Relaxed structures from a DFT study of one Hf atom on free-standing graphene with a divacancy whose 4 rim atoms are replaced by N and O in turn

They can include metastable forms and reference structures, such as a clean host or a free molecule. Learned potentials proposed many of the starting structures, and made any amorphous part.

A slab (C66HfN2O2, net moment 2 μB), relaxed in r2SCAN+rVV10:
71
Lattice="14.7285 0 0 -7.3642 12.7552 0 0 0 14" pbc="T T F"
O -0.12 1.839 6.008
C 0.805 2.557 6.715
C 1.959 1.843 7.154
C 0.628 3.919 7.16
N 1.877 0.473 7.283
C -0.624 4.561 7.424
C 1.833 4.628 7.415
C 3.116 2.543 7.505
C 3.077 3.944 7.52
C -0.646 5.991 7.531
C -4.352 12.476 7.522
C 4.254 0.378 7.641
Hf -0.211 0.734 7.626
C 1.809 6.032 7.576
C -1.876 6.717 7.636
C 0.572 6.725 7.562
C -4.412 11.042 7.632
C 4.297 1.804 7.667
C -1.831 3.808 7.706
C 4.29 4.634 7.694
C -3.095 5.998 7.7
C 4.271 6.042 7.739
C 3.032 6.735 7.7
C 10.403 6.73 7.748
C -1.891 8.144 7.666
C 0.56 8.141 7.658
C -4.344 8.163 7.718
C 1.786 8.847 7.741
C -3.13 8.876 7.688
C -0.669 8.855 7.678
C 9.142 8.889 7.745
C -5.607 10.291 7.7
C -3.157 10.303 7.677
C -0.677 10.276 7.736
C -1.913 10.995 7.713
C -1.891 12.409 7.74
C 6.705 0.357 7.831
C 5.515 2.498 7.787
C 5.509 3.915 7.789
C 11.659 4.565 7.761
C 6.723 6.03 7.835
C 9.181 6.02 7.82
C 5.495 6.739 7.806
C 7.948 6.741 7.826
C 3.016 8.145 7.76
C 7.927 8.15 7.799
C 5.475 8.15 7.818
C 4.245 8.848 7.817
C 6.699 8.858 7.812
C 1.784 10.263 7.813
C 6.663 10.256 7.809
C 0.551 10.978 7.809
C 5.464 10.971 7.848
O 7.867 10.995 7.755
N 5.442 12.362 7.845
C 9.157 0.349 7.934
C 6.73 1.777 7.857
C 9.18 1.762 7.939
C 7.955 2.481 7.906
C 10.418 2.456 7.943
C 7.96 3.899 7.893
C 10.426 3.876 7.879
C 6.735 4.616 7.851
C 9.192 4.603 7.876
C 4.237 10.256 7.854
C 3.009 10.959 7.87
C 0.564 12.397 7.87
C 3.02 12.384 7.936
C 11.6 0.31 7.954
C 11.657 1.742 7.992
C 12.922 2.401 7.95

A slab (C66HfN2O2, net moment 2 μB), relaxed in r2SCAN+rVV10:
71
Lattice="14.7285 0 0 -7.3642 12.7552 0 0 0 14" pbc="T T F"
O -0.997 1.957 6.005
C 12.818 2.491 6.883
Hf -0.086 0.66 7.146
C 11.649 1.735 7.197
C -1.828 3.864 7.275
C 11.65 0.314 7.353
C 10.437 2.459 7.402
C 10.44 3.883 7.426
C 11.67 4.585 7.419
C 9.206 0.345 7.53
C 9.216 1.76 7.527
C -0.594 4.555 7.501
C 9.218 4.604 7.517
C -3.065 6.01 7.498
C 9.212 6.023 7.532
C -1.837 6.717 7.518
C 10.434 6.734 7.521
C 7.966 8.149 7.544
C -4.304 8.163 7.535
C 9.185 8.883 7.523
C -5.556 10.285 7.527
C 6.708 10.256 7.522
C 5.512 10.984 7.522
O 7.921 10.98 7.457
C 3.068 12.385 7.482
N 5.5 12.379 7.451
C 7.996 2.479 7.612
C 7.993 3.897 7.596
C -0.609 5.985 7.554
C 6.758 6.029 7.631
C 0.61 6.711 7.646
C 7.982 6.741 7.569
C -1.847 8.141 7.558
C 0.604 8.13 7.636
C 5.516 8.149 7.621
C -0.624 8.847 7.602
C 1.831 8.841 7.645
C 4.289 8.849 7.624
C -3.084 8.87 7.557
C 6.738 8.858 7.567
C -3.105 10.293 7.599
C -0.628 10.268 7.62
C 1.834 10.26 7.613
C 4.287 10.261 7.573
C -4.356 11.027 7.605
C -1.861 10.985 7.635
C 0.602 10.973 7.615
C 3.058 10.963 7.568
C 0.616 12.391 7.605
C 4.313 0.366 7.746
C 6.759 0.35 7.663
C 6.777 1.772 7.679
C 5.564 2.492 7.742
C 5.549 3.91 7.736
C 6.77 4.614 7.659
C 1.843 6.01 7.709
C 4.308 6.033 7.718
C 3.069 6.725 7.7
C 5.532 6.736 7.661
C 3.059 8.139 7.658
C -1.834 12.399 7.686
C -4.295 12.46 7.715
N 1.927 0.44 7.78
C 4.348 1.791 7.787
C 0.628 3.848 7.778
C 3.102 3.924 7.837
C 1.849 4.596 7.796
C 4.323 4.625 7.773
C 1.95 1.822 7.945
C 3.155 2.521 7.856
C 0.694 2.444 7.995

A slab (C66HfN2O2, net moment 1 μB), relaxed in r2SCAN+rVV10:
71
Lattice="14.7285 0 0 -7.3642 12.7552 0 0 0 14" pbc="T T F"
O -0.592 1.87 6.359
N 1.866 0.409 6.707
C 1.864 1.791 6.71
C 0.649 2.533 6.707
C 4.283 0.366 6.824
C 4.304 1.789 6.835
C 3.083 2.512 6.828
C 12.892 2.519 6.817
C 0.62 3.94 6.813
C -0.608 4.64 6.816
C -4.309 12.444 6.806
C 6.751 0.358 6.892
C 9.221 0.35 6.926
C 11.722 1.727 6.894
C 6.764 1.773 6.902
C 9.233 1.762 6.935
C 5.529 2.483 6.883
C 7.995 2.476 6.936
C 10.472 2.457 6.928
C -1.827 3.909 6.855
C 3.072 3.916 6.876
C 5.529 3.9 6.924
C 10.453 3.882 6.947
C 1.841 4.628 6.879
C 4.302 4.613 6.922
C 11.665 4.612 6.939
C -0.622 6.045 6.873
C 1.834 6.044 6.91
C 3.06 6.737 6.944
C -1.854 6.755 6.921
C 0.606 6.752 6.899
C -1.86 8.172 6.934
C 0.599 8.164 6.921
C -0.634 8.875 6.919
C 1.829 8.861 6.945
C -3.115 10.305 6.93
C -0.634 10.288 6.91
C -4.369 11.03 6.936
C -1.872 11 6.895
C 0.598 10.99 6.921
C -1.849 12.41 6.872
C 0.618 12.402 6.912
C 11.692 0.307 6.988
C 7.991 3.888 6.964
C 6.757 4.6 6.97
C 9.217 4.595 6.979
C -3.072 6.035 6.955
C 4.294 6.024 6.957
C 6.749 6.012 7.016
C 9.21 6.014 7.018
C 5.519 6.718 7.003
C 10.422 6.741 6.997
C 3.052 8.147 6.96
C 5.508 8.133 7.031
C -4.315 8.167 7.007
C 4.285 8.844 6.998
C -3.098 8.886 6.962
C 4.28 10.248 7.016
C 1.834 10.279 6.952
C 3.058 10.969 6.986
C 3.091 12.392 6.965
C 7.976 6.726 7.059
C 7.963 8.129 7.113
C 6.731 8.83 7.102
C 9.173 8.877 7.085
C 6.688 10.221 7.136
C -5.552 10.272 7.081
C 5.506 10.953 7.089
N 5.526 12.338 7.164
O 7.901 10.96 7.313
Hf 0.039 0.332 7.641

A slab (C66HfN2O2, net moment 2 μB), relaxed in r2SCAN+rVV10:
71
Lattice="14.7285 0 0 -7.3642 12.7552 0 0 0 14" pbc="T T F"
O 14.029 0.502 5.631
Hf -0.302 0.703 7.342
C 0.784 2.543 7.591
N 1.931 0.493 7.789
C 1.987 1.874 7.822
C 0.68 3.905 7.846
C -0.597 4.58 7.937
C -1.821 3.828 8.03
C -0.615 6 8.045
C -4.334 12.512 7.985
C 4.302 0.404 8.124
C 12.899 2.39 8.06
C 3.171 2.558 8.074
C 3.12 3.958 8.136
C 1.878 4.64 8.058
C -3.063 6.015 8.142
C -1.847 6.73 8.101
C 0.608 6.734 8.115
C -1.862 8.162 8.128
C -3.096 8.893 8.13
C -5.577 10.31 8.126
C -3.127 10.32 8.113
C -4.386 11.055 8.065
C 4.354 1.82 8.176
C 11.671 1.758 8.24
C 10.451 3.892 8.248
C 11.685 4.583 8.151
C 1.851 6.047 8.154
C 10.435 6.747 8.191
C 0.593 8.147 8.184
C -4.311 8.177 8.162
C -0.639 8.867 8.164
C 9.18 8.893 8.186
C -0.652 10.286 8.203
C -1.883 11.005 8.162
O 7.916 10.977 8.151
C -1.856 12.429 8.2
C 11.645 0.306 8.344
C 6.74 0.372 8.285
C 9.19 0.355 8.349
C 6.771 1.792 8.321
C 9.211 1.78 8.342
C 5.568 2.518 8.289
C 7.996 2.498 8.348
C 10.437 2.472 8.29
C 5.555 3.937 8.315
C 8 3.919 8.34
C 6.775 4.64 8.345
C 9.226 4.619 8.294
C 4.334 4.655 8.265
C 9.216 6.043 8.262
C 4.312 6.062 8.301
C 6.762 6.053 8.338
C 3.071 6.755 8.26
C 5.533 6.763 8.339
C 7.986 6.762 8.297
C 3.052 8.163 8.302
C 5.511 8.175 8.343
C 7.969 8.173 8.262
C 1.817 8.857 8.269
C 4.281 8.869 8.348
C 6.732 8.889 8.302
C 1.809 10.272 8.313
C 6.716 10.282 8.277
C 0.584 10.989 8.278
C 5.491 11.013 8.348
C 0.598 12.408 8.313
C 4.275 10.276 8.369
C 3.039 10.974 8.365
C 3.039 12.385 8.369
N 5.448 12.379 8.354

A slab (C66HfN2O2, net moment 2 μB), relaxed in r2SCAN+rVV10:
71
Lattice="14.7285 0 0 -7.3642 12.7552 0 0 0 14" pbc="T T F"
C 6.77 1.792 5.636
C 5.566 2.517 5.636
C 7.995 2.498 5.641
C 5.553 3.937 5.613
C 6.774 4.64 5.621
C 4.331 4.654 5.644
C 4.31 6.062 5.631
C 6.761 6.053 5.642
C 5.532 6.763 5.625
C 5.509 8.176 5.643
C 4.279 8.869 5.635
C 4.273 10.276 5.639
C 3.037 10.974 5.641
C 11.642 0.306 5.697
C 6.738 0.372 5.677
C 9.188 0.355 5.659
C 4.351 1.819 5.731
C 9.209 1.78 5.671
C 10.434 2.472 5.743
C 7.999 3.919 5.653
C 9.223 4.619 5.725
C 3.068 6.755 5.673
C 7.984 6.762 5.711
C 3.05 8.163 5.658
C 1.815 8.857 5.697
C 6.73 8.889 5.706
C 1.807 10.272 5.672
C 6.714 10.282 5.743
C 0.582 10.989 5.701
C 5.488 11.013 5.679
C 0.597 12.408 5.671
C 3.037 12.385 5.652
N 5.444 12.378 5.692
C 4.3 0.404 5.804
C 11.667 1.758 5.8
C 3.167 2.556 5.816
C 10.447 3.892 5.782
C 3.116 3.957 5.755
C 1.875 4.639 5.848
C 1.848 6.046 5.77
C 9.213 6.042 5.757
C 0.606 6.733 5.832
C 10.432 6.747 5.829
C 0.591 8.147 5.776
C -4.313 8.176 5.85
C 7.966 8.172 5.752
C -0.642 8.866 5.808
C 9.177 8.892 5.829
C -0.654 10.285 5.769
C -1.885 11.005 5.804
C -1.858 12.428 5.75
C 11.682 4.583 5.871
C -3.066 6.015 5.872
C -0.617 6 5.921
C -1.849 6.73 5.889
C -1.864 8.161 5.857
C -3.098 8.892 5.864
C -5.579 10.31 5.879
C -3.128 10.319 5.865
O 7.913 10.976 5.868
C -4.386 11.055 5.912
C 12.896 2.39 5.967
C -1.823 3.828 5.978
C -0.598 4.581 6.031
C -4.335 12.512 5.958
N 1.931 0.495 6.144
C 1.986 1.875 6.084
C 0.681 3.905 6.081
C 0.789 2.545 6.332
Hf -0.287 0.714 6.66
O 14.099 0.549 8.387
